Relaxed structures from a DFT study of the gas-phase insertion CuCl + SiH2 → Cu(SiH2Cl)

They can include metastable forms and fragments. Learned potentials proposed many of the starting structures.

A free molecule (1 Cl, 1 Cu, 2 H and 1 Si atoms, singlet), relaxed in ωB97X-D3(BJ):
5
pbc="F F F"
Cu -0.238 -1.291 1.756
Si 0.101 0.103 0.025
H 1.485 0.079 -0.523
H -0.213 1.53 0.313
Cl -1.135 -0.422 -1.571

The reactants' complex (1 Cl, 1 Cu, 2 H and 1 Si atoms, singlet), relaxed in ωB97X-D3(BJ):
5
pbc="F F F"
Cu -0.854 -0.917 -0.154
Cl -2.277 -2.445 -0.406
Si 0.615 0.66 0.11
H 0.43 2.059 0.602
H 2.086 0.643 -0.152
